Relaxed structures from a DFT study of a free-standing (100) film of 9 cation layers cut from anatase (I41/amd) TiO2; bare

They can include metastable forms, forms that only their symmetry keeps from distorting, and reference structures, such as a clean host or a free molecule. Many lattices were held, and may come from another functional. Learned potentials proposed many of the starting structures, and made any amorphous part.

A film (36 O and 18 Ti atoms), relaxed in r2SCAN+rVV10:
54
Lattice="3.7747 0 0 0 9.5298 0 0 0 29.5" pbc="T T F"
O 1.884 0.367 6.988
O 3.771 2.018 6.988
O 1.885 4.227 7.189
O 3.772 7.687 7.189
Ti 1.884 2.422 7.323
Ti 3.771 9.492 7.323
Ti 1.885 4.764 8.961
O 3.772 5.174 9.026
O 1.885 6.741 9.026
Ti 3.772 7.151 8.961
O 1.884 2.672 9.095
O 3.772 9.243 9.095
O 1.886 4.332 10.945
O 3.773 7.583 10.945
O 1.886 0.394 11.014
O 3.773 1.991 11.015
Ti 1.885 2.389 11.034
Ti 3.773 9.526 11.034
Ti 1.886 4.774 12.832
O 3.774 5.167 12.837
O 1.886 6.748 12.836
Ti 3.774 7.141 12.831
O 1.886 2.789 12.877
O 3.774 9.126 12.877
O 3.774 1.982 14.75
Ti 1.887 2.396 14.75
O 3.774 7.536 14.75
O 1.887 0.402 14.75
O 1.887 4.378 14.75
Ti 3.774 9.518 14.75
O 1.887 2.788 16.623
O 0 9.126 16.623
Ti 1.888 4.773 16.669
O 0 5.166 16.665
O 1.887 6.747 16.663
Ti 0 7.14 16.668
O 1.888 0.392 18.486
O 0.001 1.99 18.485
Ti 1.888 2.388 18.466
Ti 0.001 9.524 18.466
O 1.888 4.331 18.555
O 0.001 7.582 18.554
O 1.888 2.67 20.405
O 0.002 9.241 20.405
Ti 1.889 4.762 20.539
O 0.001 5.172 20.475
O 1.888 6.74 20.474
Ti 0.001 7.149 20.539
Ti 1.889 2.42 22.177
Ti 0.002 9.49 22.177
O 1.889 4.225 22.311
O 0.001 7.685 22.311
O 1.889 0.365 22.512
O 0.002 2.016 22.511
